Relaxed structures: V on In2AsP(001)

The contact is strained to fit the semiconductor's face, in one or more orientations, and the learned potential PET-MAD chose the terminations. DFT then relaxed each cell, with the semiconductor's middle held.

A periodic cell with two interfaces (As14In26P16V53), relaxed in r2SCAN:
109
Lattice="4.2473 4.2479 0 -8.4947 4.2479 0 3.1254 -3.1295 40.193" pbc="T T T"
As -6.371 4.248 1.5
As -2.124 4.248 1.5
As 2.124 4.248 1.5
In -2.124 2.124 3.049
In 2.124 2.124 3.049
In -2.124 6.372 3.049
P -4.247 2.124 4.501
P 0 2.124 4.501
P -4.247 6.372 4.501
In 0 0 5.954
In -4.247 4.248 5.954
In 0 4.248 5.954
As -6.371 4.248 7.501
As -2.124 4.248 7.501
As 2.124 4.248 7.501
In -2.125 2.126 8.986
In -1.929 6.357 9.067
In 2.216 2.122 9.177
In -4.126 2.73 10.905
In -0.212 2.259 10.98
As -3.771 5.879 11.074
V 2.417 2.094 12.065
P 2.634 4.438 12.498
V -4 4.501 13.134
V -1.628 6.375 13.129
V 4.36 2.973 13.213
V -3.097 1.936 13.346
V 0.537 3.781 13.285
P 2.124 0.176 13.412
P -1.753 4.042 13.482
V 0.064 1.397 13.625
V 2.884 1.776 15.125
V 2.463 4.421 15.107
V -5.008 3.336 15.216
V -2.93 5.468 15.238
V -0.261 5.01 15.266
V 0.883 -0.408 15.416
V -2.347 2.843 15.425
V 0.358 2.4 15.632
V 1.864 0.67 17.286
V -3.483 1.753 17.311
V 3.949 2.743 17.283
V 1.359 3.395 17.316
V -4.007 4.391 17.272
V -1.866 6.503 17.263
V -0.857 1.109 17.368
V -1.324 3.891 17.356
V -0.283 4.944 19.25
V 0.794 -0.408 19.316
V 2.881 1.742 19.293
V -2.417 2.788 19.345
V -5.071 3.361 19.281
V 2.389 4.398 19.293
V -2.954 5.45 19.282
V 0.235 2.242 19.371
V -3.469 1.758 21.241
V -6.137 2.277 21.229
V 1.879 0.739 21.288
V -0.735 1.283 21.317
V 4.015 2.843 21.287
V 1.327 3.312 21.265
V -1.405 3.825 21.269
V -4.021 4.413 21.281
V -0.388 4.92 23.045
V -1.846 0.162 23.107
V -5.135 3.425 23.225
V -2.873 5.339 23.236
V 0.762 -0.338 23.287
V 3.04 1.763 23.409
V -2.56 2.779 23.433
V 0.376 2.388 23.557
P 0.924 4.589 24.942
P 4.941 2.407 25.086
V -1.112 1.225 25.323
V -5.242 2.061 25.349
V 1.522 0.469 25.431
V -1.288 3.851 25.456
V -4.173 4.46 25.471
V 2.782 3.061 25.664
P -3.02 2.495 25.986
P 0.576 2.546 26.178
As 2.667 -0.688 27.229
In -1.108 5.159 28.044
In -1.012 0.495 28.056
In 3.225 1.711 28.249
As -3.175 1.077 29.581
As 5.341 1.12 29.735
As 1.001 1.16 29.696
In 1.038 -0.97 31.247
In -3.253 3.193 31.208
In 0.973 3.275 31.245
P 3.125 -1.006 32.692
P -1.122 3.242 32.692
P 3.125 3.242 32.692
In -1.122 1.118 34.145
In 3.125 1.118 34.145
In -1.122 5.366 34.145
As -3.246 1.118 35.692
As 1.002 1.118 35.692
As 5.249 1.118 35.692
In 1.002 -1.006 37.241
In -3.246 3.242 37.241
In 1.002 3.242 37.241
P 3.125 -1.006 38.693
P -1.122 3.242 38.693
P 3.125 3.242 38.693
In -1.122 1.118 40.146
In 3.125 1.118 40.146
In -1.122 5.366 40.146

A periodic cell with two interfaces (As27In45P27V88), relaxed in r2SCAN:
187
Lattice="-8.4947 4.2479 0 -4.2473 -8.4958 0 -2.8469 -2.9252 41.5443" pbc="T T T"
As -10.618 -4.248 1.5
As -6.371 -4.248 1.5
As -10.618 0 1.5
As -6.371 0 1.5
As -2.124 0 1.5
In -6.371 -6.372 3.049
In -10.618 -2.124 3.049
In -6.371 -2.124 3.049
In -2.124 -2.124 3.049
In -6.371 2.124 3.049
P -8.495 -6.372 4.501
P -4.247 -6.372 4.501
P -8.495 -2.124 4.501
P -4.247 -2.124 4.501
P -8.495 2.124 4.501
In -12.742 -4.248 5.954
In -8.495 -4.248 5.954
In -4.247 -4.248 5.954
In -8.495 0 5.954
In -4.247 0 5.954
As -10.618 -4.248 7.501
As -6.371 -4.248 7.501
As -10.618 0 7.501
As -6.371 0 7.501
As -2.124 0 7.501
In -2.215 -2.115 9.037
In -6.265 2.132 9.017
In -6.412 -6.387 9.078
In -10.617 -2.132 9.061
In -6.38 -2.114 9.07
P -8.484 2.132 10.333
P -4.256 -6.309 10.512
P -8.507 -2.127 10.55
P -8.497 -6.308 10.594
P -4.277 -2.247 10.611
In -12.54 -4.268 11.802
In -4.63 -0.074 11.936
In -8.764 0.099 11.871
In -7.663 -4.138 12.139
In -4.397 -4.359 12.312
As -10.942 -6.452 13.639
As -10.379 -3.29 13.573
As -1.47 -1.846 13.677
P -7.158 -0.949 13.737
As -7.868 -6.713 13.797
P -4.937 -6.993 14.015
V -12.26 -4.648 14.713
V -6.159 -5.176 14.752
V -3.224 -3.12 14.849
V -11.613 -1.485 14.825
V -5.391 0.276 14.8
V -8.507 0.724 14.758
V -6.688 -8.476 14.939
V -9.224 -5.086 14.904
V -8.672 -2.235 14.96
As -5.752 -2.63 15.207
V -10.96 -6.394 16.275
V -10.478 -3.396 16.294
V -7.128 -0.845 16.342
V -9.706 2.521 16.287
V -4.972 -7.19 16.402
V -7.946 -6.789 16.369
V -7.538 -3.868 16.44
V -4.093 -1.237 16.398
V -10.072 -0.439 16.354
V -4.501 -4.309 16.546
V -12.197 -4.692 17.739
V -6.669 -8.476 17.84
V -9.274 -5.127 17.808
V -8.805 -2.148 17.831
V -11.732 -1.75 17.841
V -5.433 0.444 17.809
V -8.405 0.879 17.759
V -6.265 -5.536 17.871
V -2.837 -2.963 17.863
V -5.829 -2.511 17.907
V -4.98 -7.235 19.306
V -7.973 -6.794 19.311
V -10.952 -6.378 19.253
V -10.51 -3.408 19.293
V -4.143 -1.253 19.345
V -7.117 -0.838 19.322
V -10.074 -0.435 19.336
V -9.651 2.529 19.271
V -4.552 -4.246 19.395
V -7.531 -3.821 19.363
V -6.687 -8.496 20.79
V -6.271 -5.519 20.824
V -9.243 -5.087 20.765
V -12.211 -4.687 20.755
V -2.86 -2.975 20.822
V -8.808 -2.124 20.803
V -11.783 -1.714 20.832
V -5.418 0.443 20.79
V -8.379 0.839 20.786
V -5.839 -2.529 20.857
V -4.99 -7.231 22.268
V -7.968 -6.776 22.28
V -10.931 -6.372 22.251
V -13.898 -5.964 22.289
V -4.568 -4.24 22.319
V -7.553 -3.803 22.286
V -10.517 -3.413 22.28
V -4.126 -1.264 22.305
V -7.11 -0.836 22.298
V -10.084 -0.43 22.301
V -6.653 -8.51 23.763
V -9.649 -8.064 23.793
V -6.267 -5.505 23.784
V -9.241 -5.091 23.758
V -12.202 -4.688 23.762
V -2.856 -2.977 23.802
V -5.799 -2.499 23.793
V -8.819 -2.108 23.804
V -11.812 -1.681 23.783
V -8.409 0.811 23.788
V -4.993 -7.222 25.233
V -7.953 -6.787 25.237
V -10.931 -6.378 25.225
V -13.848 -5.944 25.214
V -4.615 -4.242 25.225
V -7.527 -3.799 25.221
V -10.513 -3.397 25.237
V -4.119 -1.223 25.251
V -7.106 -0.842 25.265
V -10.092 -0.468 25.294
P -9.228 -5.088 26.398
V -6.687 -8.452 26.679
V -5.835 -2.486 26.742
V -11.791 -1.737 26.685
V -8.353 0.814 26.73
V -9.647 -7.822 26.809
V -2.866 -2.949 26.813
V -8.781 -2.404 26.796
V -6.57 -5.401 26.903
V -11.899 -4.756 26.9
P -13.802 -5.918 27.647
P -4.646 -4.263 27.659
P -7.103 -0.84 27.742
As -5.001 -7.212 27.795
P -4.148 -1.095 27.752
As -10.057 -0.611 27.962
In -11.372 -6.593 29.278
In -7.08 -3.519 29.281
In -11.274 -3.551 29.543
In -7.151 -6.548 29.576
In -2.86 -2.874 29.698
As -9.308 -7.174 30.945
As -5.102 -2.958 31.048
As -9.135 -2.937 30.955
As -4.959 -7.167 31.064
As -13.352 -7.119 31.058
In -9.236 -9.292 32.567
In -9.218 -5.054 32.569
In -4.953 -5.065 32.619
In -13.478 -5.018 32.624
In -9.203 -0.8 32.561
P -7.094 -9.297 34.043
P -11.342 -5.049 34.043
P -7.094 -5.049 34.043
P -11.342 -0.801 34.043
P -7.094 -0.801 34.043
In -11.342 -7.173 35.496
In -7.094 -7.173 35.496
In -11.342 -2.925 35.496
In -7.094 -2.925 35.496
In -2.847 -2.925 35.496
As -13.465 -7.173 37.044
As -9.218 -7.173 37.044
As -4.971 -7.173 37.044
As -9.218 -2.925 37.044
As -4.971 -2.925 37.044
In -9.218 -9.297 38.592
In -13.465 -5.049 38.592
In -9.218 -5.049 38.592
In -4.971 -5.049 38.592
In -9.218 -0.801 38.592
P -7.094 -9.297 40.044
P -11.342 -5.049 40.044
P -7.094 -5.049 40.044
P -11.342 -0.801 40.044
P -7.094 -0.801 40.044
In -11.342 -7.173 41.497
In -7.094 -7.173 41.497
In -11.342 -2.925 41.497
In -7.094 -2.925 41.497
In -2.847 -2.925 41.497

A periodic cell with two interfaces (As12In18P10V36), relaxed in r2SCAN:
76
Lattice="4.2473 4.2479 0 -4.2473 4.2479 0 0.0133 -0.2459 42.4374" pbc="T T T"
As -2.124 4.248 1.5
As 2.124 4.248 1.5
In -2.124 2.124 3.049
In 2.124 2.124 3.049
P 0 2.124 4.501
P 0 6.372 4.501
In 0 0 5.954
In 0 4.248 5.954
As -2.124 4.248 7.501
As 2.124 4.248 7.501
In -2.129 2.087 9.053
In 2.119 2.156 9.054
P -0.003 2.103 10.522
P -0.008 6.351 10.522
In -3.549 4.224 11.763
In -0.715 4.224 11.759
As -0.029 -0.026 14.409
As -0.017 4.218 14.408
As 2.101 2.089 14.491
V -0.077 2.091 15.702
V -2.144 4.155 15.733
V 2.101 4.276 15.691
V 0.031 6.338 15.692
V 0.003 -0.056 17.137
V -2.132 2.068 17.142
V 2.12 2.074 17.144
V -0.002 4.188 17.138
V 0.025 2.075 18.609
V -2.104 4.22 18.592
V 2.154 4.222 18.587
V 0.022 6.34 18.618
V 0.043 0.098 20.11
V -2.069 2.236 20.105
V 2.165 2.241 20.075
V 0.042 4.345 20.101
V 0.062 2.458 21.565
V -2.058 4.579 21.574
V 2.164 4.574 21.557
V 0.053 6.708 21.55
V 0.048 0.542 22.987
V -2.075 2.688 23.038
V 2.175 2.692 23.036
V 0.054 4.801 23.018
V 0.033 2.823 24.522
V -2.054 4.966 24.526
V 2.14 4.975 24.505
V 0.038 7.111 24.491
V -2.103 2.951 25.931
V 2.148 2.951 25.934
V 0.025 0.837 25.963
V 0.024 5.043 25.994
V -2.089 5.145 27.4
V 2.111 5.143 27.403
V 0.012 7.37 27.436
V 0.014 2.852 27.627
P -2.156 3.029 28.41
P 2.183 3.027 28.414
As 0.013 5.163 28.718
In 0.012 0.653 30.074
In 0.012 3.531 30.91
As -2.333 3.998 31.913
As 2.358 3.998 31.913
In -2.072 6.097 33.479
In 2.098 6.097 33.479
P 0.013 1.878 34.936
P 0.013 6.126 34.936
In 0.013 4.002 36.39
In 0.013 8.25 36.39
As -2.11 4.002 37.937
As 2.137 4.002 37.937
In -2.11 6.126 39.485
In 2.137 6.126 39.485
P 0.013 1.878 40.937
P 0.013 6.126 40.937
In 0.013 -0.246 42.391
In 0.013 4.002 42.391

A periodic cell with two interfaces (As20In36P24V63), relaxed in r2SCAN:
143
Lattice="4.2473 4.2479 0 -8.4947 8.4958 0 4.1896 -4.4359 40.2621" pbc="T T T"
As -2.124 4.248 1.5
As 2.124 4.248 1.5
As -6.371 8.496 1.5
As -2.124 8.496 1.5
In -2.124 2.124 3.049
In 2.124 2.124 3.049
In -6.371 6.372 3.049
In -2.124 6.372 3.049
P 0 2.124 4.501
P -4.247 6.372 4.501
P 0 6.372 4.501
P -4.247 10.62 4.501
In 0 0 5.954
In -4.247 4.248 5.954
In 0 4.248 5.954
In -4.247 8.496 5.954
As -2.124 4.248 7.501
As 2.124 4.248 7.501
As -6.371 8.496 7.501
As -2.124 8.496 7.501
In 2.043 2.137 9.049
In -2.082 6.395 9.019
In -2.106 2.083 9.081
In -6.383 6.363 9.065
P 4.155 2.09 10.451
P 0 6.296 10.548
P -4.177 6.382 10.456
P -0.023 2.072 10.644
In -3.844 4.213 11.901
In -0.744 4.214 11.937
In -4.351 8.484 12.025
In 0.213 -0.113 12.091
As -2.018 9.95 12.762
V -2.387 4.148 14.307
V -0.202 6.296 14.374
V 5.21 2.985 14.543
As 2.198 6.001 14.512
V -5.087 6.936 14.541
V -0.546 8.688 14.562
V -3.097 8.935 14.646
V 3.011 0.764 14.657
P -0.06 3.995 14.713
As -2.609 6.53 14.742
As 2.828 3.15 14.938
P 0.768 0.964 15.18
V -0.747 2.573 16.496
V 1.332 4.702 16.538
V -1.153 5.115 16.574
V 1.008 7.194 16.57
V -3.672 5.347 16.743
V 2.09 -0.369 16.844
V 4.185 1.748 16.832
V -1.456 7.585 16.758
V -3.985 7.833 16.756
V -1.899 9.977 16.782
V 1.737 2.136 16.945
V 3.856 4.218 16.928
V 0.317 3.715 18.77
V -2.136 4.048 18.782
V 2.437 5.844 18.761
V -0.009 6.172 18.811
V -2.509 6.424 18.904
V 3.107 0.692 19.03
V 0.651 1.109 18.993
V 5.251 2.813 19.014
V 2.785 3.234 18.992
V -5.025 6.72 18.985
V -0.4 8.556 18.952
V -2.926 8.827 18.976
V -0.657 2.73 20.927
V 1.481 4.861 20.945
V 1.806 2.191 21.142
V -3.132 3.031 21.064
V 3.919 4.333 21.125
V -1.023 5.173 21.058
V 2.087 -0.369 21.233
V 4.203 1.798 21.23
V -3.582 5.396 21.184
V -1.398 7.519 21.16
V -3.932 7.807 21.166
V -1.857 9.919 21.192
V 0.549 3.855 22.949
V -1.541 1.783 23.119
V 0.799 1.231 23.275
V -2.01 4.111 23.251
V -2.832 8.913 23.267
V 3.21 0.762 23.413
V 5.307 2.913 23.44
V 2.933 3.302 23.432
V 0.108 6.239 23.359
V -2.423 6.505 23.383
V -4.935 6.821 23.409
V -0.32 8.607 23.417
P 1.656 4.9 24.853
V -0.03 3.271 25.218
P 6.571 1.414 25.29
P 1.941 1.814 25.336
V 4.812 -0.373 25.414
V -0.212 0.583 25.403
P -1.589 5.204 25.354
V 2.364 -0.47 25.617
V 4.278 2.037 25.605
V -2.729 3.033 25.568
V -3.83 5.71 25.643
V -1.196 7.611 25.612
P 0.034 5.901 26.756
P -0.983 2.121 27.062
In 4.216 -0.384 28.037
In 4.267 3.794 27.998
In -4.228 4.471 28.108
In -0.041 3.992 28.55
As 2.096 -0.217 29.665
As -2.156 8.326 29.652
As 2.234 4.001 29.77
As -2.275 4.113 29.877
In 2.073 1.872 31.303
In 6.307 1.925 31.271
In 2.064 6.159 31.318
In -2.177 6.277 31.329
P 4.19 -2.312 32.761
P -0.058 1.936 32.761
P 4.19 1.936 32.761
P -0.058 6.184 32.761
In 4.19 -0.188 34.214
In -0.058 4.06 34.214
In 4.19 4.06 34.214
In -0.058 8.308 34.214
As 2.066 -0.188 35.761
As 6.313 -0.188 35.761
As -2.181 4.06 35.761
As 2.066 4.06 35.761
In 2.066 1.936 37.31
In 6.313 1.936 37.31
In -2.181 6.184 37.31
In 2.066 6.184 37.31
P 4.19 -2.312 38.762
P -0.058 1.936 38.762
P 4.19 1.936 38.762
P -0.058 6.184 38.762
In -0.058 -0.188 40.215
In 4.19 -0.188 40.215
In -4.305 4.06 40.215
In -0.058 4.06 40.215
